Relaxed structures: Pnma Ru4Si3(001) on Fd-3m LaRu2(110)

2 cells of Ru4Si3(001) on 1 of LaRu2(110), with [100] along [1-10]; the film is strained by +4.7% and −4.5% in the plane and +0.5% along its normal. The learned potential PET-MAD placed the film on the substrate, for up to three pairs of terminations. DFT then relaxed up to 6 Å on each side of the interface, with the rest of the substrate held and the rest of the film rigid, and the same atoms of each slab alone.

The interface (10 La, 52 Ru and 24 Si atoms), relaxed in r2SCAN+rVV10:
86
Lattice="5.4147 0 0 0 7.6575 0 0 0 43.2" pbc="T T F"
La 2.767 3.383 6.859
La 0.032 6.192 6.857
Ru 1.401 0.952 7.278
Ru 4.115 0.988 7.278
Ru 0.055 2.861 8.449
Ru 2.745 6.731 8.429
Ru 1.397 4.795 9.522
Ru 4.087 4.782 9.54
La 2.738 1.959 9.865
La 0.032 7.612 9.861
Ru 0.005 2.924 11.092
Ru 2.728 6.646 11.093
Ru 1.354 0.957 12.422
Ru 4.061 0.957 12.422
La 2.707 3.829 12.422
La 0 5.743 12.422
Ru 0 2.872 13.776
Ru 2.707 6.7 13.776
La 2.65 1.928 15.064
La 5.403 7.616 15.094
Ru 4.116 4.727 15.274
Ru 1.497 4.873 15.258
Ru 5.411 3.064 16.513
Ru 2.654 6.613 16.612
Ru 4.112 0.992 17.522
Ru 1.478 0.976 17.998
La 2.743 3.662 18.09
La 0.055 6.043 18.135
Ru 0.111 2.949 18.99
Ru 2.865 6.821 19.282
Si 4.295 0.993 19.917
Ru 1.264 1.015 20.496
Si 3.819 4.892 20.61
Ru 1.164 4.741 20.688
Ru 4.626 2.82 21.527
Si 2.196 2.86 21.632
Ru 4.719 6.868 21.552
Si 2.176 6.764 21.655
Si 0.037 4.847 22.839
Si 0.146 1.024 22.9
Ru 3 4.843 22.947
Ru 2.92 0.993 23.005
Ru 1.044 2.953 23.85
Ru 1.04 6.733 23.862
Si 3.399 2.925 24.461
Si 3.406 6.741 24.462
Ru 4.754 1.01 25.153
Ru 4.756 4.833 25.158
Ru 2.052 1.007 25.615
Ru 2.052 4.836 25.615
Si 0.723 2.923 26.322
Si 0.723 6.752 26.322
Ru 3.737 2.921 26.92
Ru 3.737 6.75 26.92
Ru 0.256 1.01 27.816
Ru 0.256 4.838 27.816
Si 2.795 1.007 27.924
Si 2.795 4.836 27.924
Si 4.838 2.928 29.103
Si 4.838 6.757 29.103
Ru 1.917 2.92 29.234
Ru 1.917 6.749 29.234
Ru 3.84 1.009 30.153
Ru 3.84 4.838 30.153
Si 0.916 1.001 30.28
Si 0.916 4.83 30.28
Si 2.959 2.923 31.462
Si 2.959 6.751 31.462
Ru 0.086 2.919 31.566
Ru 0.086 6.748 31.566
Ru 2.017 1.006 32.469
Ru 2.017 4.835 32.469
Si 5.057 1.005 33.109
Si 5.057 4.834 33.109
Ru 3.7 2.92 33.747
Ru 3.7 6.749 33.747
Ru 1.001 2.921 34.169
Ru 1.001 6.749 34.169
Si 2.354 1.006 34.966
Si 2.354 4.835 34.966
Ru 4.736 1.007 35.537
Ru 4.736 4.836 35.537
Ru 2.757 2.922 36.308
Ru 2.757 6.751 36.308
Si 0.291 2.923 36.448
Si 0.291 6.752 36.448

The strained slab of Pnma Ru4Si3(001) alone (32 Ru and 24 Si atoms), relaxed in r2SCAN+rVV10:
56
Lattice="5.4147 0 0 0 7.6575 0 0 0 30.24" pbc="T T F"
Si 3.748 0.96 7.13
Si 3.75 4.788 7.13
Ru 1.25 0.96 7.232
Ru 1.25 4.788 7.232
Ru 4.77 2.874 8.12
Ru 4.77 6.703 8.12
Si 2.252 2.874 8.214
Si 2.252 6.703 8.214
Si 0.218 0.96 9.438
Si 0.218 4.788 9.438
Ru 3.042 0.96 9.541
Ru 3.043 4.788 9.541
Ru 1.12 2.874 10.46
Ru 1.12 6.703 10.46
Si 3.479 2.874 11.049
Si 3.479 6.703 11.049
Ru 4.837 0.96 11.738
Ru 4.837 4.789 11.738
Ru 2.128 0.96 12.214
Ru 2.128 4.788 12.214
Si 0.799 2.875 12.921
Si 0.799 6.704 12.921
Ru 3.813 2.874 13.518
Ru 3.813 6.702 13.518
Ru 0.332 0.962 14.415
Ru 0.332 4.791 14.415
Si 2.872 0.959 14.522
Si 2.872 4.788 14.522
Si 4.914 2.881 15.701
Si 4.914 6.709 15.701
Ru 1.994 2.873 15.832
Ru 1.994 6.701 15.832
Ru 3.916 0.962 16.751
Ru 3.916 4.79 16.751
Si 0.992 0.953 16.878
Si 0.992 4.782 16.878
Si 3.035 2.875 18.061
Si 3.035 6.704 18.061
Ru 0.163 2.872 18.164
Ru 0.163 6.7 18.164
Ru 2.094 0.959 19.067
Ru 2.094 4.787 19.067
Si 5.133 0.958 19.708
Si 5.133 4.786 19.708
Ru 3.776 2.872 20.346
Ru 3.776 6.701 20.346
Ru 1.077 2.873 20.767
Ru 1.077 6.702 20.767
Si 2.43 0.959 21.565
Si 2.43 4.787 21.565
Ru 4.812 0.959 22.135
Ru 4.812 4.788 22.135
Ru 2.833 2.874 22.907
Ru 2.833 6.703 22.907
Si 0.368 2.876 23.046
Si 0.368 6.704 23.046

The interface (10 La, 52 Ru and 24 Si atoms), relaxed in r2SCAN+rVV10:
86
Lattice="5.4147 0 0 0 7.6575 0 0 0 43.2" pbc="T T F"
La 2.767 3.383 6.914
La 0.032 6.192 6.912
Ru 1.401 0.952 7.332
Ru 4.115 0.988 7.332
Ru 0.055 2.861 8.503
Ru 2.745 6.731 8.483
Ru 1.397 4.795 9.576
Ru 4.087 4.782 9.595
La 2.738 1.959 9.919
La 0.032 7.612 9.915
Ru 0.005 2.924 11.146
Ru 2.728 6.646 11.148
Ru 1.354 0.957 12.477
Ru 4.061 0.957 12.477
La 2.707 3.829 12.477
La 0 5.743 12.477
Ru 0 2.872 13.83
Ru 2.707 6.7 13.83
La 2.658 1.941 15.123
La 5.394 0.028 15.171
Ru 1.471 4.972 15.242
Ru 4.232 4.764 15.28
Ru 0.018 3.012 16.592
Ru 2.69 6.61 16.678
Ru 4.081 1.053 17.734
La 2.794 3.755 17.947
Ru 1.531 0.99 18.045
La 0.048 6.09 18.154
Ru 0.183 2.931 19.036
Ru 2.831 6.806 19.4
Si 4.115 0.996 20.191
Ru 1.215 1.026 20.539
Si 3.845 4.828 20.534
Ru 1.218 4.631 20.628
Ru 4.677 2.862 21.506
Ru 4.844 6.712 21.453
Si 1.783 6.684 21.915
Si 1.637 2.817 22.1
Ru 3.072 0.927 22.639
Ru 3.034 4.78 22.76
Ru 0.347 0.937 23.234
Ru 0.345 4.792 23.239
Si 4.36 6.691 23.826
Si 4.426 2.862 23.928
Ru 2.051 2.849 24.492
Ru 2.036 6.698 24.472
Ru 3.962 0.942 25.392
Ru 3.968 4.775 25.417
Si 1.097 0.938 25.516
Si 1.136 4.777 25.508
Si 3.162 2.864 26.678
Si 3.162 6.693 26.678
Ru 0.242 2.856 26.809
Ru 0.242 6.684 26.809
Ru 2.164 0.945 27.728
Ru 2.164 4.774 27.728
Si 4.655 0.937 27.855
Si 4.655 4.765 27.855
Si 1.283 2.858 29.038
Si 1.283 6.687 29.038
Ru 3.826 2.855 29.141
Ru 3.826 6.684 29.141
Ru 0.339 0.943 30.038
Ru 0.339 4.772 30.038
Si 3.347 0.943 30.63
Si 3.347 4.772 30.63
Ru 2.028 2.859 31.344
Ru 2.028 6.688 31.344
Ru 4.734 2.859 31.794
Ru 4.734 6.688 31.794
Si 0.638 0.943 32.525
Si 0.638 4.772 32.525
Ru 3.047 0.944 33.065
Ru 3.047 4.773 33.065
Ru 1.139 2.858 33.95
Ru 1.139 6.687 33.95
Si 3.95 2.859 34.099
Si 3.95 6.688 34.099
Si 1.928 0.945 35.332
Ru 4.852 0.946 35.327
Si 1.928 4.774 35.332
Ru 4.852 4.775 35.327
Ru 2.904 2.859 36.285
Ru 2.904 6.687 36.285
Si 0.448 2.862 36.363
Si 0.448 6.691 36.363

The strained slab of Pnma Ru4Si3(001) alone (32 Ru and 24 Si atoms), relaxed in r2SCAN+rVV10:
56
Lattice="5.4147 0 0 0 7.6575 0 0 0 30.24" pbc="T T F"
Si 3.731 0.959 7.155
Si 3.731 4.787 7.155
Ru 1.231 0.959 7.31
Ru 1.231 4.787 7.31
Ru 4.704 2.873 8.087
Ru 4.704 6.702 8.087
Si 1.62 2.873 8.713
Si 1.62 6.702 8.713
Ru 2.995 0.959 9.42
Ru 2.995 4.787 9.42
Ru 0.305 0.959 9.888
Ru 0.305 4.788 9.888
Si 4.338 2.874 10.492
Si 4.338 6.702 10.492
Ru 1.999 2.872 11.154
Ru 1.999 6.701 11.154
Ru 3.935 0.96 12.074
Ru 3.935 4.788 12.074
Si 1.06 0.957 12.185
Si 1.06 4.786 12.185
Si 3.134 2.878 13.353
Si 3.134 6.707 13.353
Ru 0.214 2.87 13.484
Ru 0.214 6.699 13.484
Ru 2.136 0.959 14.403
Ru 2.136 4.788 14.403
Si 4.627 0.951 14.53
Si 4.627 4.779 14.53
Si 1.255 2.872 15.713
Si 1.255 6.701 15.713
Ru 3.797 2.869 15.816
Ru 3.797 6.698 15.816
Ru 0.311 0.957 16.713
Ru 0.311 4.786 16.713
Si 3.318 0.958 17.305
Si 3.318 4.786 17.305
Ru 1.999 2.873 18.018
Ru 1.999 6.702 18.018
Ru 4.706 2.873 18.468
Ru 4.706 6.702 18.468
Si 0.61 0.958 19.2
Si 0.61 4.786 19.2
Ru 3.019 0.958 19.74
Ru 3.019 4.787 19.74
Ru 1.11 2.873 20.624
Ru 1.11 6.701 20.624
Si 3.922 2.873 20.773
Si 3.922 6.702 20.773
Si 1.9 0.959 22.007
Ru 4.824 0.96 22.001
Si 1.9 4.788 22.007
Ru 4.824 4.789 22.001
Si 0.42 2.876 23.038
Ru 2.876 2.873 22.96
Si 0.42 6.705 23.038
Ru 2.876 6.702 22.96

The interface (10 La, 52 Ru and 24 Si atoms), relaxed in r2SCAN+rVV10:
86
Lattice="5.4147 0 0 0 7.6575 0 0 0 43.2" pbc="T T F"
La 2.767 3.383 6.922
La 0.032 6.192 6.919
Ru 1.401 0.952 7.34
Ru 4.115 0.988 7.34
Ru 0.055 2.861 8.511
Ru 2.745 6.731 8.491
Ru 1.397 4.795 9.584
Ru 4.087 4.782 9.602
La 2.738 1.959 9.927
La 0.032 7.612 9.923
Ru 0.005 2.924 11.154
Ru 2.728 6.646 11.155
Ru 1.354 0.957 12.484
Ru 4.061 0.957 12.484
La 2.707 3.829 12.484
La 0 5.743 12.484
Ru 0 2.872 13.838
Ru 2.707 6.7 13.838
La 2.628 1.949 15.12
La 5.342 0 15.155
Ru 1.375 4.92 15.278
Ru 4.136 4.768 15.364
Ru 5.326 3.008 16.584
Ru 2.618 6.593 16.636
Ru 4.001 1.02 17.677
Ru 1.428 0.936 18.012
La 2.569 3.676 18.019
La 0.026 6.048 18.208
Ru 5.185 2.757 19.186
Ru 2.935 6.757 19.371
Si 4.063 0.947 20.345
Ru 1.252 1.062 20.484
Ru 1.307 4.531 20.585
Si 3.939 4.684 20.557
Si 1.962 6.62 21.591
Ru 4.964 6.645 21.655
Si 2.274 2.795 21.779
Ru 4.936 2.803 21.894
Ru 3.076 0.804 22.686
Ru 3.088 4.81 22.805
Si 0.538 0.88 22.894
Si 0.525 4.737 22.887
Ru 1.376 2.799 24.145
Si 3.806 2.809 24.076
Ru 1.293 6.647 24.135
Si 4.006 6.647 24.06
Ru 4.824 0.924 25.061
Ru 4.845 4.703 25.077
Si 1.758 0.895 25.686
Si 1.783 4.728 25.664
Ru 3.126 2.813 26.364
Ru 3.126 6.642 26.364
Ru 0.418 2.812 26.814
Ru 0.418 6.64 26.814
Si 4.503 0.898 27.521
Si 4.503 4.727 27.521
Ru 2.103 0.897 28.119
Ru 2.103 4.726 28.119
Ru 4.037 2.814 29.015
Ru 4.037 6.643 29.015
Si 1.161 2.811 29.123
Si 1.161 6.64 29.123
Si 3.204 0.904 30.302
Si 3.204 4.733 30.302
Ru 0.284 0.896 30.433
Ru 0.284 4.724 30.433
Ru 2.206 2.813 31.352
Ru 2.206 6.642 31.352
Si 4.696 2.805 31.479
Si 4.696 6.634 31.479
Si 1.296 0.899 32.641
Si 1.296 4.727 32.641
Ru 3.86 0.895 32.762
Ru 3.86 4.724 32.762
Ru 0.353 2.812 33.656
Ru 0.353 6.64 33.656
Si 3.23 2.811 34.054
Si 3.23 6.639 34.054
Ru 1.988 0.898 34.941
Ru 1.988 4.727 34.941
Ru 4.714 0.896 35.412
Ru 4.714 4.725 35.412
Si 0.882 2.812 36.067
Si 0.882 6.641 36.067
Ru 3.382 2.807 36.359
Ru 3.382 6.636 36.359

The strained slab of Pnma Ru4Si3(001) alone (32 Ru and 24 Si atoms), relaxed in r2SCAN+rVV10:
56
Lattice="5.4147 0 0 0 7.6575 0 0 0 28.8" pbc="T T F"
Si 3.825 0.915 6.501
Ru 1.267 0.992 6.499
Ru 1.266 4.691 6.499
Si 3.826 4.768 6.501
Si 2.214 2.841 7.589
Si 1.974 6.67 7.558
Ru 4.906 6.671 7.62
Ru 4.821 2.841 7.668
Ru 3.027 0.866 8.744
Ru 3.027 4.817 8.743
Si 0.508 0.939 8.772
Si 0.508 4.744 8.772
Si 3.843 2.841 9.932
Si 4.002 6.67 9.949
Ru 1.314 2.842 10.023
Ru 1.253 6.67 10.053
Ru 4.804 0.949 10.983
Ru 4.804 4.733 10.983
Si 1.753 0.927 11.556
Si 1.752 4.757 11.557
Ru 3.094 2.842 12.254
Ru 3.094 6.671 12.254
Ru 0.386 2.841 12.704
Ru 0.386 6.669 12.704
Si 4.472 0.927 13.412
Si 4.472 4.756 13.412
Ru 2.072 0.926 14.009
Ru 2.072 4.755 14.009
Ru 4.005 2.843 14.905
Ru 4.005 6.672 14.905
Si 1.13 2.84 15.013
Si 1.13 6.669 15.013
Si 3.172 0.933 16.192
Si 3.172 4.762 16.192
Ru 0.252 0.925 16.323
Ru 0.252 4.754 16.323
Ru 2.174 2.843 17.242
Ru 2.174 6.671 17.242
Si 4.665 2.834 17.369
Si 4.665 6.663 17.369
Si 1.264 0.928 18.532
Si 1.264 4.757 18.532
Ru 3.829 0.925 18.652
Ru 3.829 4.753 18.652
Ru 0.322 2.841 19.546
Ru 0.322 6.669 19.546
Si 3.198 2.84 19.944
Si 3.198 6.668 19.944
Ru 1.957 0.927 20.832
Ru 1.957 4.756 20.832
Ru 4.682 0.926 21.303
Ru 4.682 4.754 21.303
Si 0.85 2.841 21.957
Si 0.85 6.67 21.957
Ru 3.351 2.836 22.25
Ru 3.351 6.665 22.25
